Relaxed structures: Ama2 Sr2GeSe4(010) on P42/nmc HfO2(100)

1 cell of Sr2GeSe4(010) on 4 of HfO2(100), with [001] along [010]; the film is strained by +0.1% and −4.2% in the plane and +2.1% along its normal. The learned potential PET-MAD placed the film on the substrate, for up to three pairs of terminations. DFT then relaxed up to 6 Å on each side of the interface, with the rest of the substrate held and the rest of the film rigid, and the same atoms of each slab alone.

The interface (8 Ge, 44 Hf, 88 O, 32 Se and 16 Sr atoms), relaxed in r2SCAN+rVV10:
188
Lattice="7.1284 0 0 0 10.3046 0 0 0 53.76" pbc="T T F"
O 1.782 0.911 6.531
O 5.346 0.911 6.531
O 1.782 6.063 6.531
O 5.346 6.063 6.531
O 1.781 3.343 6.596
O 5.345 3.343 6.596
O 1.781 8.495 6.596
O 5.345 8.495 6.596
Hf -0.001 2.046 6.871
Hf 3.564 2.046 6.871
Hf -0.001 7.199 6.871
Hf 3.564 7.199 6.871
Hf 1.782 4.676 8.135
Hf 5.347 4.676 8.135
Hf 1.782 9.829 8.135
Hf 5.347 9.829 8.135
O 0.001 0.693 8.383
O 3.565 0.693 8.383
O 3.563 3.313 8.43
O 7.128 3.313 8.43
O 0.001 5.846 8.383
O 3.565 5.846 8.383
O 3.563 8.465 8.43
O 7.128 8.465 8.43
O 1.781 4.135 10.196
O 5.345 4.135 10.196
O 1.781 9.288 10.196
O 5.345 9.288 10.196
O 1.783 1.568 10.352
O 5.347 1.568 10.352
Hf 0.002 2.522 10.362
Hf 3.566 2.522 10.362
O 1.783 6.72 10.352
O 5.347 6.72 10.352
Hf 0.002 7.675 10.362
Hf 3.566 7.675 10.362
Hf 1.782 0 12.035
Hf 5.346 0 12.035
O 0 1.038 12.035
O 3.564 1.038 12.035
O 0 3.615 12.035
O 3.564 3.615 12.035
Hf 1.782 5.152 12.035
Hf 5.346 5.152 12.035
O 0 6.191 12.035
O 3.564 6.191 12.035
O 0 8.767 12.035
O 3.564 8.767 12.035
O 1.782 1.538 13.817
O 5.346 1.538 13.817
Hf 0 2.576 13.817
Hf 3.564 2.576 13.817
O 1.782 4.114 13.817
O 5.346 4.114 13.817
O 1.782 6.69 13.817
O 5.346 6.69 13.817
Hf 0 7.729 13.817
Hf 3.564 7.729 13.817
O 1.782 9.266 13.817
O 5.346 9.266 13.817
Hf 1.782 0 15.599
Hf 5.346 0 15.599
O 0 1.038 15.599
O 3.564 1.038 15.599
O 0 3.615 15.599
O 3.564 3.615 15.599
Hf 1.782 5.152 15.599
Hf 5.346 5.152 15.599
O 0 6.191 15.599
O 3.564 6.191 15.599
O 0 8.767 15.599
O 3.564 8.767 15.599
O 1.782 1.538 17.381
O 5.346 1.538 17.381
Hf 0 2.576 17.381
Hf 3.564 2.576 17.381
O 1.782 4.114 17.381
O 5.346 4.114 17.381
O 1.782 6.69 17.381
O 5.346 6.69 17.381
Hf 0 7.729 17.381
Hf 3.564 7.729 17.381
O 1.782 9.266 17.381
O 5.346 9.266 17.381
Hf 1.782 0 19.164
Hf 5.346 0 19.164
O 0 1.038 19.164
O 3.564 1.038 19.164
O 0 3.615 19.164
O 3.564 3.615 19.164
Hf 1.782 5.152 19.164
Hf 5.346 5.152 19.164
O 0 6.191 19.164
O 3.564 6.191 19.164
O 0 8.767 19.164
O 3.564 8.767 19.164
Hf 3.573 2.5 20.834
O 1.786 6.753 20.83
Hf 7.109 7.651 20.845
O 1.772 1.571 20.86
O 5.363 1.555 20.876
Hf 0.008 2.548 20.853
O 5.325 6.696 20.898
Hf 3.556 7.719 20.9
O 5.355 4.115 20.973
O 1.729 4.154 20.963
O 1.876 9.312 21.029
O 5.325 9.286 20.998
O 3.481 3.421 22.68
O 0.008 5.951 22.705
O 0.008 8.562 22.695
O 3.574 0.802 22.753
O 0.036 3.402 22.765
O 3.489 5.937 22.784
O 0.006 0.799 22.898
Hf 5.309 4.85 22.928
O 3.671 8.542 22.89
Hf 1.752 4.756 22.986
Hf 1.795 9.941 23.045
Hf 5.384 9.922 23.025
Hf 3.551 2.194 24.245
Hf 0.006 7.303 24.271
Hf 0.017 2.231 24.39
O 5.29 3.485 24.42
Hf 3.427 7.224 24.434
O 5.33 6.274 24.494
O 1.796 3.462 24.612
O 1.721 6.124 24.624
O 1.746 8.595 24.564
O 1.826 1.02 24.675
O 5.258 1.022 24.683
O 5.684 8.769 24.716
Sr 5.596 10.051 26.722
Se 3.983 7.453 27.149
Se 6.463 2.692 27.189
Sr 2.058 2.631 28.385
Se 0.924 5.546 28.459
Ge 2.211 7.478 28.707
Se 0.776 9.366 28.69
Se 4.138 0.544 29.341
Ge 5.524 2.436 29.387
Se 4.275 4.371 29.646
Sr 5.851 7.145 29.646
Se 0.176 2.35 30.94
Se 3.208 7.552 30.86
Sr 1.808 10.069 31.703
Sr 1.915 4.938 31.754
Se 0.183 7.471 32.472
Se 3.145 2.318 32.564
Sr 5.779 2.318 33.791
Se 4.337 5.522 34.054
Ge 5.65 7.47 34.139
Se 4.335 9.418 34.059
Ge 2.086 2.318 34.693
Se 0.772 0.37 34.775
Se 0.771 4.266 34.776
Sr 2.215 7.468 35.04
Se 6.708 7.471 36.269
Se 3.747 2.319 36.36
Sr 5.398 4.893 37.113
Sr 5.397 10.048 37.109
Se 3.747 7.471 37.862
Se 6.709 2.318 37.954
Sr 2.215 2.318 39.181
Se 0.773 5.522 39.445
Se 0.771 9.418 39.45
Ge 2.086 7.47 39.529
Ge 5.65 2.318 40.084
Se 4.336 0.37 40.166
Se 4.335 4.266 40.167
Sr 5.779 7.468 40.431
Se 3.144 7.471 41.66
Se 0.183 2.319 41.75
Sr 1.79 4.915 42.499
Sr 1.946 10.113 42.459
Se 3.25 2.435 43.331
Se 0.152 7.51 43.293
Sr 5.863 1.902 44.558
Se 4.283 9.507 44.599
Se 4.167 5.709 44.821
Ge 5.557 7.612 44.92
Ge 2.34 2.294 45.523
Se 0.834 4.155 45.536
Se 1.01 0.368 45.658
Sr 2.016 7.755 45.735
Se 4.025 2.272 47.134
Se 6.432 7.681 47.142
Sr 5.609 4.812 47.244

The strained slab of Ama2 Sr2GeSe4(010) alone (8 Ge, 32 Se and 16 Sr atoms), relaxed in r2SCAN+rVV10:
56
Lattice="7.1284 0 0 0 10.3046 0 0 0 33.6" pbc="T T F"
Sr 5.628 9.986 6.654
Se 6.433 2.547 6.765
Se 4.016 7.466 6.757
Sr 2.019 2.593 8.159
Se 1.013 5.522 8.241
Ge 2.344 7.453 8.393
Se 0.838 9.324 8.387
Ge 5.556 2.461 8.985
Se 4.165 0.55 9.081
Se 4.272 4.359 9.3
Sr 5.858 7.069 9.319
Se 0.157 2.357 10.614
Se 3.256 7.575 10.583
Sr 1.799 10.066 11.416
Sr 1.941 4.953 11.45
Se 0.186 7.471 12.16
Se 3.148 2.318 12.252
Sr 5.782 2.319 13.479
Se 4.339 5.522 13.742
Se 4.338 9.418 13.748
Ge 5.653 7.47 13.827
Ge 2.088 2.318 14.382
Se 0.775 0.371 14.463
Se 0.774 4.266 14.465
Sr 2.217 7.469 14.729
Se 3.75 2.319 16.048
Se 6.711 7.471 15.957
Sr 5.401 4.894 16.801
Sr 5.4 10.048 16.797
Se 6.712 2.318 17.643
Se 3.75 7.471 17.551
Sr 2.218 2.319 18.869
Se 0.775 5.522 19.133
Se 0.774 9.418 19.138
Ge 2.089 7.47 19.218
Ge 5.653 2.318 19.772
Se 4.339 0.371 19.854
Se 4.338 4.266 19.855
Sr 5.782 7.469 20.119
Se 3.147 7.471 21.348
Se 0.186 2.319 21.439
Sr 1.949 10.114 22.148
Sr 1.793 4.915 22.187
Se 3.253 2.435 23.019
Se 0.154 7.511 22.981
Sr 5.865 1.902 24.246
Se 4.286 9.508 24.287
Se 4.17 5.709 24.509
Ge 5.56 7.612 24.609
Ge 2.342 2.295 25.212
Se 0.836 4.156 25.225
Se 1.012 0.368 25.346
Sr 2.018 7.755 25.424
Se 4.028 2.273 26.823
Se 6.435 7.682 26.83
Sr 5.612 4.812 26.933
